Relaxed structures from a DFT study of BuPO3H2 adsorbed on dried amorphous SiO2, with strained, exposed Si and 1.4 free OH per nm²

They can include metastable forms and reference structures, such as a clean host or a free molecule. Learned potentials proposed many of the starting structures, and made any amorphous part.

A slab (C4H19O61PSi29), relaxed in r2SCAN+rVV10 with the first 34 atoms held:
114
Lattice="12.0481 0 0 -0.1842 12.0409 0 0 0 34" pbc="T T F"
H 6.495 8.504 5
H 1.397 2.37 5.221
H 5.891 4.253 5.189
H 11.44 11.547 5.236
O 0.269 11.591 5.618
O 0.771 2.226 5.933
O 8.161 3.645 6.092
H 10.633 4.226 6.212
Si 6.606 3.958 6.436
Si 6.571 8.685 6.449
Si 0.771 0.764 6.654
O 7.192 10.182 6.744
H 2.94 4.14 6.884
Si 9.444 3.98 7.027
O 5.941 2.668 7.147
O 7.549 7.546 7.092
O 5.076 8.57 7.086
O 2.237 0.405 7.21
O 6.488 5.182 7.481
O 9.145 0.083 7.704
O 11.695 0.874 7.784
O 9.067 5.368 7.81
O 3.884 10.753 7.875
O 9.703 2.679 7.951
Si 7.654 6.183 7.968
Si 7.948 10.878 8
Si 3.326 0.06 8.346
Si 10.2 1.178 8.301
Si 4.285 9.267 8.312
O 8.806 9.659 8.647
O 2.967 8.441 8.835
O 6.863 11.426 9.101
O 5.329 9.28 9.562
O 2.308 11.819 9.685
Si 2.946 4.271 8.376
Si 5.343 2.512 8.629
O 3.02 5.863 8.565
O 4.493 1.138 8.663
O 4.314 3.682 9.014
O 1.718 3.586 9.233
O 7.398 6.438 9.542
O 6.658 2.697 9.551
Si 2.87 7.045 9.632
O 10.395 1.024 9.884
Si 9.231 9.539 10.224
O 1.443 6.81 10.362
O 10.749 10.03 10.475
O 9.209 3.202 10.746
O 4.134 7.126 10.661
Si 7.157 11.64 10.675
Si 7.692 2.602 10.769
Si 1.357 3.254 10.8
O 9.056 8.032 10.768
O 8.025 1.032 10.926
Si 10.43 2.143 11.049
O 11.818 2.972 11.003
Si 7.761 7.077 10.98
Si 5.065 8.437 10.958
O 8.203 10.479 11.067
Si 2.092 0.26 11.182
O 2.136 1.896 11.275
O 6.503 7.964 11.499
O 0.375 11.856 11.514
O 1.76 4.567 11.693
O 5.919 11.754 11.714
Si 1.232 6.118 11.822
Si 11.487 10.552 11.828
O 4.328 9.372 12.036
O 6.973 3.217 12.054
O 8.071 5.973 12.108
O 0.454 9.39 12.312
O 2.9 11.628 12.272
O 10.258 1.338 12.447
O 11.755 6.1 12.375
O 2.026 7.171 12.8
O 10.31 10.909 12.898
Si 3.67 10.428 13.064
Si 6.356 0.062 13.316
Si 9.592 0.164 13.408
H 0.407 1.208 13.379
Si 1.288 8.511 13.398
O 7.809 11.756 13.531
Si 7.273 2.921 13.616
Si 8.178 5.877 13.735
O 6.214 1.627 13.832
O 2.514 9.539 13.89
O 4.924 11.163 13.909
Si 11.382 6.376 13.963
O 8.623 2.202 14.118
O 9.754 6.198 14.091
O 7.486 4.447 14.203
O 0.598 1.084 14.322
O 0.07 7.841 14.313
H 9.407 2.702 14.459
O 7.268 6.974 14.502
H 7.605 7.87 14.554
O 10.267 0.393 14.916
H 11.691 4.434 15.041
O 0.04 5.323 14.951
O 10.924 2.832 15.117
P 11.411 1.426 15.257
H 11.806 10.452 15.669
H 1.557 11.963 16.422
H 1.834 9.375 16.625
C -0.006 10.515 16.736
C 12.007 1.042 16.89
H 0.404 8.388 16.911
C 0.666 11.848 17.046
C 0.874 9.342 17.146
H 0.491 1.945 17.206
H 11.081 10.461 17.26
H 11.114 0.971 17.52
H 1.016 11.834 18.083
H 1.08 9.368 18.219

A slab (C4H19O61PSi29), relaxed in r2SCAN+rVV10 with the first 34 atoms held:
114
Lattice="12.0481 0 0 -0.1842 12.0409 0 0 0 34" pbc="T T F"
H 6.495 8.504 5
H 1.397 2.37 5.221
H 5.891 4.253 5.189
H 11.44 11.547 5.236
O 0.269 11.591 5.618
O 0.771 2.226 5.933
O 8.161 3.645 6.092
H 10.633 4.226 6.212
Si 6.606 3.958 6.436
Si 6.571 8.685 6.449
Si 0.771 0.764 6.654
O 7.192 10.182 6.744
H 2.94 4.14 6.884
Si 9.444 3.98 7.027
O 5.941 2.668 7.147
O 7.549 7.546 7.092
O 5.076 8.57 7.086
O 2.237 0.405 7.21
O 6.488 5.182 7.481
O 9.145 0.083 7.704
O 11.695 0.874 7.784
O 9.067 5.368 7.81
O 3.884 10.753 7.875
O 9.703 2.679 7.951
Si 7.654 6.183 7.968
Si 7.948 10.878 8
Si 3.326 0.06 8.346
Si 10.2 1.178 8.301
Si 4.285 9.267 8.312
O 8.806 9.659 8.647
O 2.967 8.441 8.835
O 6.863 11.426 9.101
O 5.329 9.28 9.562
O 2.308 11.819 9.685
Si 2.996 4.281 8.366
O 3.066 5.873 8.544
Si 5.357 2.494 8.629
O 4.486 1.139 8.658
O 4.36 3.691 9.017
O 1.769 3.607 9.217
O 6.68 2.595 9.549
O 7.379 6.42 9.543
Si 2.869 7.041 9.616
O 10.408 1.048 9.883
Si 9.185 9.511 10.236
O 1.425 6.794 10.312
O 10.682 10.041 10.509
O 9.193 3.197 10.719
O 4.115 7.122 10.665
Si 7.129 11.609 10.689
Si 7.708 2.535 10.77
Si 1.38 3.289 10.773
O 9.035 7.993 10.768
O 11.826 3.079 10.894
O 8.079 0.967 10.986
Si 10.473 2.206 11.009
Si 7.739 7.04 10.99
Si 5.052 8.429 10.957
O 8.095 10.384 11.072
Si 2.052 0.27 11.169
O 2.108 1.909 11.262
O 6.475 7.922 11.516
O 0.335 11.875 11.475
O 1.776 4.596 11.687
O 5.867 11.779 11.696
Si 1.216 6.139 11.788
Si 11.366 10.652 11.857
O 4.298 9.367 12.025
O 6.967 3.132 12.052
O 8.05 5.924 12.114
O 2.849 11.628 12.267
O 10.427 1.47 12.444
O 11.745 6.092 12.366
O 0.295 9.483 12.433
O 1.965 7.248 12.738
O 10.157 11.111 12.83
Si 3.619 10.422 13.044
Si 6.304 0.028 13.317
H 0.061 1.461 13.283
Si 9.44 0.41 13.402
Si 1.21 8.553 13.394
O 7.728 11.699 13.532
Si 7.337 2.766 13.588
Si 8.194 5.754 13.731
O 6.177 1.588 13.87
O 8.701 1.98 13.942
O 2.461 9.55 13.881
O 4.864 11.14 13.903
Si 11.374 6.36 13.951
O 9.756 6.139 14.087
O 0.45 1.44 14.187
O 7.649 4.264 14.209
O 0.054 7.81 14.34
H 7.361 7.702 14.436
O 7.224 6.76 14.549
H 9.762 2.683 14.781
O 10.287 0.366 14.918
O 0.036 5.288 14.934
H 11.599 4.467 15.089
P 11.358 1.413 15.257
O 10.641 2.798 15.329
H 1.425 11.768 15.826
H -0.038 10.917 16.285
C 0.672 11.682 16.614
C 0.125 0.985 16.763
H 0.818 1.795 17.009
H 2.844 9.996 16.957
H 1.381 9.123 17.404
H 11.412 0.948 17.547
C 2.07 9.909 17.722
C 1.339 11.232 17.907
H 2.04 12.004 18.241
H 2.545 9.584 18.648
H 0.582 11.137 18.694

A slab (C4H19O61PSi29), relaxed in r2SCAN+rVV10 with the first 34 atoms held:
114
Lattice="12.0481 0 0 -0.1842 12.0409 0 0 0 34" pbc="T T F"
H 6.495 8.504 5
H 1.397 2.37 5.221
H 5.891 4.253 5.189
H 11.44 11.547 5.236
O 0.269 11.591 5.618
O 0.771 2.226 5.933
O 8.161 3.645 6.092
H 10.633 4.226 6.212
Si 6.606 3.958 6.436
Si 6.571 8.685 6.449
Si 0.771 0.764 6.654
O 7.192 10.182 6.744
H 2.94 4.14 6.884
Si 9.444 3.98 7.027
O 5.941 2.668 7.147
O 7.549 7.546 7.092
O 5.076 8.57 7.086
O 2.237 0.405 7.21
O 6.488 5.182 7.481
O 9.145 0.083 7.704
O 11.695 0.874 7.784
O 9.067 5.368 7.81
O 3.884 10.753 7.875
O 9.703 2.679 7.951
Si 7.654 6.183 7.968
Si 7.948 10.878 8
Si 3.326 0.06 8.346
Si 10.2 1.178 8.301
Si 4.285 9.267 8.312
O 8.806 9.659 8.647
O 2.967 8.441 8.835
O 6.863 11.426 9.101
O 5.329 9.28 9.562
O 2.308 11.819 9.685
Si 3.02 4.275 8.363
O 3.088 5.87 8.532
Si 5.369 2.483 8.629
O 4.484 1.139 8.657
O 4.382 3.69 9.023
O 1.793 3.605 9.211
O 6.71 2.556 9.517
O 7.369 6.418 9.541
Si 2.877 7.035 9.601
O 10.401 1.057 9.884
Si 9.166 9.508 10.243
O 1.42 6.784 10.277
O 10.65 10.046 10.558
O 9.177 3.194 10.748
O 4.109 7.117 10.663
Si 7.119 11.605 10.696
Si 7.695 2.523 10.777
O 11.816 3.118 10.829
Si 1.374 3.279 10.754
O 9.026 7.984 10.766
O 8.08 0.955 11.004
Si 10.48 2.224 11.005
Si 7.73 7.033 10.988
Si 5.049 8.425 10.954
O 8.07 10.368 11.079
Si 2.036 0.256 11.171
O 2.079 1.897 11.259
O 6.466 7.911 11.519
O 0.335 11.829 11.473
O 1.769 4.589 11.68
Si 1.198 6.125 11.741
O 5.856 11.767 11.703
Si 11.323 10.668 11.906
O 6.871 3.14 12
O 4.284 9.354 12.021
O 8.045 5.916 12.108
O 11.72 6.067 12.313
O 2.834 11.614 12.271
O 10.523 1.487 12.436
O 0.205 9.465 12.517
O 1.929 7.225 12.717
O 10.139 11.167 12.891
Si 3.609 10.409 13.04
Si 6.295 0.015 13.331
H 11.856 1.553 13.308
Si 9.404 0.495 13.416
Si 1.179 8.526 13.395
Si 7.278 2.759 13.529
O 7.707 11.69 13.576
O 8.654 1.995 13.717
Si 8.158 5.713 13.722
O 6.127 1.583 13.858
Si 11.332 6.299 13.888
O 2.442 9.514 13.863
O 4.846 11.119 13.906
O 9.743 6.059 14.082
O 0.348 1.552 14.167
O 7.56 4.252 14.181
O 0.058 7.699 14.352
H 7.397 7.696 14.415
O 7.24 6.759 14.549
O 11.968 5.087 14.825
O 10.201 0.538 14.96
H 0.849 5.18 15.051
P 11.405 1.396 15.358
H 11.291 3.606 15.399
H 1.152 11.204 15.534
O 10.97 2.798 15.876
H 11.625 10.608 16.033
C 0.442 11.189 16.366
H 2.289 9.076 16.503
C 0.19 0.578 16.69
H 1.046 1.203 16.964
H 0.691 8.479 16.951
C 1.53 9.092 17.287
H 11.547 0.599 17.539
C 1.081 10.517 17.578
H 1.936 11.114 17.911
H 1.956 8.624 18.176
H 0.362 10.519 18.405

A slab (C4H19O61PSi29), relaxed in r2SCAN+rVV10 with the first 34 atoms held:
114
Lattice="12.0481 0 0 -0.1842 12.0409 0 0 0 34" pbc="T T F"
H 6.495 8.504 5
H 1.397 2.37 5.221
H 5.891 4.253 5.189
H 11.44 11.547 5.236
O 0.269 11.591 5.618
O 0.771 2.226 5.933
O 8.161 3.645 6.092
H 10.633 4.226 6.212
Si 6.606 3.958 6.436
Si 6.571 8.685 6.449
Si 0.771 0.764 6.654
O 7.192 10.182 6.744
H 2.94 4.14 6.884
Si 9.444 3.98 7.027
O 5.941 2.668 7.147
O 7.549 7.546 7.092
O 5.076 8.57 7.086
O 2.237 0.405 7.21
O 6.488 5.182 7.481
O 9.145 0.083 7.704
O 11.695 0.874 7.784
O 9.067 5.368 7.81
O 3.884 10.753 7.875
O 9.703 2.679 7.951
Si 7.654 6.183 7.968
Si 7.948 10.878 8
Si 3.326 0.06 8.346
Si 10.2 1.178 8.301
Si 4.285 9.267 8.312
O 8.806 9.659 8.647
O 2.967 8.441 8.835
O 6.863 11.426 9.101
O 5.329 9.28 9.562
O 2.308 11.819 9.685
Si 2.93 4.274 8.349
O 2.97 5.873 8.46
O 4.478 1.153 8.649
Si 5.328 2.525 8.649
O 4.304 3.714 8.992
O 1.712 3.603 9.217
O 7.369 6.444 9.533
Si 2.858 7.016 9.566
O 6.504 2.676 9.762
O 10.346 1.052 9.888
Si 9.211 9.546 10.241
O 1.419 6.787 10.284
O 4.162 7.008 10.55
O 9.064 3.206 10.624
O 9.053 8.023 10.728
O 10.649 10.129 10.677
Si 7.073 11.553 10.68
Si 1.325 3.271 10.775
Si 7.603 2.554 10.935
O 11.758 3.086 10.891
Si 5.026 8.36 10.902
Si 10.368 2.265 10.962
Si 7.755 7.082 10.963
O 7.892 0.954 11.075
O 8.133 10.416 11.064
Si 2.055 0.254 11.189
O 2.08 1.901 11.249
O 6.457 7.914 11.504
O 5.763 11.453 11.6
O 0.346 11.871 11.557
O 1.744 4.591 11.678
Si 1.212 6.15 11.764
O 4.085 9.199 11.894
Si 11.345 10.721 12.032
O 8.151 5.973 12.054
O 2.869 11.572 12.262
O 10.112 1.569 12.38
O 7.149 3.08 12.391
O 11.768 6.145 12.391
O 0.192 9.49 12.612
O 1.981 7.267 12.686
Si 3.567 10.273 12.981
O 10.206 11.299 13.098
Si 9.213 0.455 13.226
Si 6.023 11.705 13.218
Si 1.226 8.536 13.434
O 7.658 11.54 13.382
H 4.305 4.949 13.5
Si 8.512 5.883 13.64
O 5.907 1.14 13.714
Si 7.814 3.007 13.89
O 2.449 9.507 13.907
O 4.881 10.712 13.854
H 5.048 1.536 14.007
O 8.806 4.305 13.975
Si 11.423 6.459 13.978
O 9.837 6.728 14.018
O 4.98 5.064 14.182
O 8.647 1.657 14.267
H 6.428 6.278 14.309
O 7.334 6.528 14.53
O 0.25 7.75 14.483
O 4.165 2.707 14.672
H 11.297 4.439 14.886
O 11.857 5.219 14.923
O 6.645 3.37 15.005
P 5.122 3.749 15.102
H 5.481 6.374 16.579
C 4.907 4.304 16.779
H 3.836 4.505 16.887
H 6.8 5.318 17.022
C 5.739 5.514 17.202
H 5.128 3.435 17.407
H 6.046 7.966 18.485
C 5.521 5.872 18.667
H 4.454 6.052 18.839
H 7.395 6.927 18.937
C 6.326 7.095 19.082
H 5.793 5.015 19.293
H 6.164 7.342 20.131

A slab (C4H19O61PSi29), relaxed in r2SCAN+rVV10 with the first 34 atoms held:
114
Lattice="12.0481 0 0 -0.1842 12.0409 0 0 0 34" pbc="T T F"
H 6.495 8.504 5
H 1.397 2.37 5.221
H 5.891 4.253 5.189
H 11.44 11.547 5.236
O 0.269 11.591 5.618
O 0.771 2.226 5.933
O 8.161 3.645 6.092
H 10.633 4.226 6.212
Si 6.606 3.958 6.436
Si 6.571 8.685 6.449
Si 0.771 0.764 6.654
O 7.192 10.182 6.744
H 2.94 4.14 6.884
Si 9.444 3.98 7.027
O 5.941 2.668 7.147
O 7.549 7.546 7.092
O 5.076 8.57 7.086
O 2.237 0.405 7.21
O 6.488 5.182 7.481
O 9.145 0.083 7.704
O 11.695 0.874 7.784
O 9.067 5.368 7.81
O 3.884 10.753 7.875
O 9.703 2.679 7.951
Si 7.654 6.183 7.968
Si 7.948 10.878 8
Si 3.326 0.06 8.346
Si 10.2 1.178 8.301
Si 4.285 9.267 8.312
O 8.806 9.659 8.647
O 2.967 8.441 8.835
O 6.863 11.426 9.101
O 5.329 9.28 9.562
O 2.308 11.819 9.685
Si 3.116 4.304 8.331
O 3.159 5.897 8.494
Si 5.389 2.478 8.63
O 4.474 1.152 8.666
O 4.47 3.734 9.02
O 1.917 3.587 9.133
O 6.745 2.52 9.493
O 7.345 6.402 9.543
Si 2.863 7.027 9.579
O 10.437 1.144 9.9
O 1.388 6.744 10.194
Si 9.101 9.464 10.254
O 11.799 3.388 10.38
Si 1.353 3.338 10.628
O 10.557 10.043 10.608
Si 7.736 2.449 10.739
O 9.158 3.229 10.746
O 4.069 7.115 10.672
Si 7.1 11.576 10.697
O 8.975 7.944 10.783
O 8.12 0.888 10.941
Si 10.593 2.437 10.882
Si 7.68 6.985 11.011
Si 5.01 8.421 10.953
Si 1.953 0.273 11.137
O 7.992 10.302 11.101
O 1.919 1.91 11.192
O 0.272 11.785 11.415
O 6.409 7.863 11.538
O 1.762 4.594 11.611
Si 1.151 6.118 11.68
O 5.865 11.745 11.746
Si 11.251 10.694 11.916
O 6.88 2.955 11.999
O 4.223 9.372 11.994
O 7.98 5.835 12.114
O 11.026 1.924 12.33
O 11.69 6.023 12.273
O 2.738 11.629 12.257
O 1.847 7.287 12.602
O 0.043 9.503 12.629
O 10.058 11.316 12.869
Si 3.468 10.384 13.01
H 10.949 2.314 13.216
Si 1.068 8.499 13.389
Si 5.987 11.914 13.388
O 8.73 1.617 13.502
Si 7.383 2.533 13.471
Si 8.238 5.544 13.702
Si 9.128 0.047 13.759
O 2.331 9.498 13.837
O 7.483 11.332 13.806
O 6.213 1.444 13.938
Si 11.384 6.17 13.892
O 4.676 11.086 13.92
O 7.808 3.981 14.115
O 9.777 5.932 14.059
O 0.022 7.623 14.338
H 6.405 6.558 14.486
O 7.352 6.533 14.63
O 0.108 5.06 14.768
H 11.794 4.164 14.868
O 11.161 2.332 15.027
O 9.818 0.144 15.262
P 10.434 1.432 15.958
H 8.63 2.884 16.154
H 5.696 2.259 16.587
H 0.158 0.518 16.78
H 7.668 0.633 16.792
C 9.122 2.221 16.871
H 6.688 3.686 16.897
O 11.35 0.822 17.101
C 6.135 2.876 17.376
C 8.123 1.281 17.548
H 9.609 2.875 17.602
H 5.318 3.332 17.935
H 8.655 0.624 18.241
C 7.022 2.037 18.29
H 6.406 1.307 18.822
H 7.474 2.674 19.058

A slab (C4H19O61PSi29), relaxed in r2SCAN+rVV10 with the first 34 atoms held:
114
Lattice="12.0481 0 0 -0.1842 12.0409 0 0 0 34" pbc="T T F"
H 6.495 8.504 5
H 1.397 2.37 5.221
H 5.891 4.253 5.189
H 11.44 11.547 5.236
O 0.269 11.591 5.618
O 0.771 2.226 5.933
O 8.161 3.645 6.092
H 10.633 4.226 6.212
Si 6.606 3.958 6.436
Si 6.571 8.685 6.449
Si 0.771 0.764 6.654
O 7.192 10.182 6.744
H 2.94 4.14 6.884
Si 9.444 3.98 7.027
O 5.941 2.668 7.147
O 7.549 7.546 7.092
O 5.076 8.57 7.086
O 2.237 0.405 7.21
O 6.488 5.182 7.481
O 9.145 0.083 7.704
O 11.695 0.874 7.784
O 9.067 5.368 7.81
O 3.884 10.753 7.875
O 9.703 2.679 7.951
Si 7.654 6.183 7.968
Si 7.948 10.878 8
Si 3.326 0.06 8.346
Si 10.2 1.178 8.301
Si 4.285 9.267 8.312
O 8.806 9.659 8.647
O 2.967 8.441 8.835
O 6.863 11.426 9.101
O 5.329 9.28 9.562
O 2.308 11.819 9.685
Si 3.094 4.313 8.329
O 3.156 5.904 8.498
Si 5.375 2.486 8.629
O 4.472 1.153 8.664
O 4.437 3.727 9.016
O 1.875 3.62 9.133
O 6.704 2.563 9.529
O 7.335 6.403 9.541
Si 2.869 7.033 9.587
O 10.44 1.15 9.896
O 1.391 6.754 10.2
Si 9.092 9.453 10.251
O 11.794 3.385 10.46
Si 1.357 3.355 10.639
O 10.561 10.02 10.562
O 9.131 3.238 10.729
O 4.064 7.129 10.685
Si 7.103 11.569 10.727
Si 7.709 2.442 10.758
O 8.964 7.933 10.787
O 8.131 0.891 10.899
Si 10.556 2.449 10.856
Si 7.661 6.98 11.015
Si 4.999 8.442 10.97
Si 1.948 0.298 11.107
O 8.015 10.304 11.111
O 1.937 1.934 11.193
O 0.249 11.845 11.272
O 6.403 7.878 11.544
O 1.755 4.603 11.628
Si 1.143 6.124 11.677
Si 11.322 10.694 11.809
O 5.911 11.727 11.827
O 4.191 9.395 11.999
O 6.907 2.876 12.069
O 7.956 5.823 12.112
O 11.659 6.048 12.221
O 2.632 11.603 12.245
O 10.893 1.986 12.374
O 0.126 9.502 12.486
O 1.834 7.253 12.637
O 10.262 11.437 12.816
Si 3.391 10.39 13.013
Si 10.219 0.909 13.365
Si 1.057 8.501 13.357
Si 7.428 2.432 13.538
Si 5.904 11.848 13.498
O 8.721 1.445 13.593
Si 8.2 5.475 13.696
Si 11.329 6.232 13.826
O 2.289 9.48 13.852
O 4.476 11.173 13.935
O 6.248 1.386 14.02
O 9.74 5.956 14.019
O 7.907 3.898 14.123
O 7.085 10.936 14.083
O -0.073 7.698 14.278
H 7.094 7.248 14.506
H 11.956 4.228 14.601
O 7.177 6.3 14.636
O 0.112 5.159 14.72
H 7.726 11.252 14.749
O 11.002 1.001 14.81
O 8.992 11.656 15.926
H 10.024 3.17 16.041
P 10.483 0.272 16.128
H 11.249 10.396 16.292
O 11.461 11.307 16.527
H 9.362 5.523 16.731
H 8.659 2.432 16.854
C 9.695 2.757 17
C 10.564 1.551 17.365
H 7.904 4.826 17.427
H 11.613 1.841 17.479
C 8.945 5.081 17.638
C 9.742 3.854 18.057
H 10.786 4.133 18.236
H 10.245 1.105 18.312
H 8.952 5.846 18.416
H 9.36 3.459 19.004

A slab (H8O58Si29), relaxed in r2SCAN+rVV10 with the first 34 atoms held:
95
Lattice="12.0481 0 0 -0.1842 12.0409 0 0 0 27" pbc="T T F"
H 6.495 8.504 5
H 1.397 2.37 5.221
H 5.891 4.253 5.189
H 11.44 11.547 5.236
O 0.269 11.591 5.618
O 0.771 2.226 5.933
O 8.161 3.645 6.092
H 10.633 4.226 6.212
Si 6.606 3.958 6.436
Si 6.571 8.685 6.449
Si 0.771 0.764 6.654
O 7.192 10.182 6.744
H 2.94 4.14 6.884
Si 9.444 3.98 7.027
O 5.941 2.668 7.147
O 7.549 7.546 7.092
O 5.076 8.57 7.086
O 2.237 0.405 7.21
O 6.488 5.182 7.481
O 9.145 0.083 7.704
O 11.695 0.874 7.784
O 9.067 5.368 7.81
O 3.884 10.753 7.875
O 9.703 2.679 7.951
Si 7.654 6.183 7.968
Si 7.948 10.878 8
Si 3.326 0.06 8.346
Si 10.2 1.178 8.301
Si 4.285 9.267 8.312
O 8.806 9.659 8.647
O 2.967 8.441 8.835
O 6.863 11.426 9.101
O 5.329 9.28 9.562
O 2.308 11.819 9.685
Si 2.982 4.294 8.356
O 3.07 5.886 8.524
Si 5.342 2.504 8.634
O 4.484 1.142 8.651
O 4.34 3.699 9.005
O 1.751 3.637 9.207
O 6.599 2.632 9.642
O 7.392 6.404 9.552
Si 2.863 7.041 9.607
O 10.46 1.073 9.87
O 1.409 6.795 10.282
Si 9.113 9.526 10.275
O 9.172 3.24 10.546
O 4.1 7.122 10.666
O 10.53 10.163 10.723
Si 7.07 11.62 10.683
Si 7.735 2.516 10.761
Si 1.375 3.321 10.766
O 9.016 7.995 10.784
O 8.115 0.935 10.878
Si 10.461 2.294 10.922
O 11.815 3.155 10.876
Si 7.739 7.008 11.012
Si 5.051 8.42 10.956
O 7.959 10.338 11.084
Si 2.031 0.291 11.163
O 2.095 1.931 11.231
O 6.458 7.874 11.524
O 0.314 11.911 11.497
O 5.791 11.917 11.644
O 1.787 4.624 11.679
Si 1.21 6.164 11.769
O 4.314 9.385 12.013
Si 11.338 10.757 12.008
O 8.068 5.897 12.144
O 7.21 2.983 12.188
O 10.225 1.59 12.338
O 2.825 11.634 12.255
O 11.745 6.107 12.355
O 0.223 9.555 12.563
O 1.943 7.306 12.69
Si 3.608 10.432 13.026
O 10.249 11.323 13.135
Si 9.326 0.518 13.217
Si 6.258 0.075 13.278
O 7.691 11.705 13.324
Si 1.199 8.576 13.421
Si 7.526 2.65 13.748
Si 8.253 5.69 13.764
O 2.469 9.558 13.87
O 4.854 11.166 13.866
O 6.251 1.574 13.979
Si 11.405 6.348 13.953
O 9.795 6.144 14.106
O 8.813 1.746 14.23
O 7.843 4.169 14.277
O 0.086 7.782 14.367
H 7.291 7.574 14.496
O 7.23 6.623 14.598
O 0.101 5.255 14.891
H 11.719 4.407 15.016
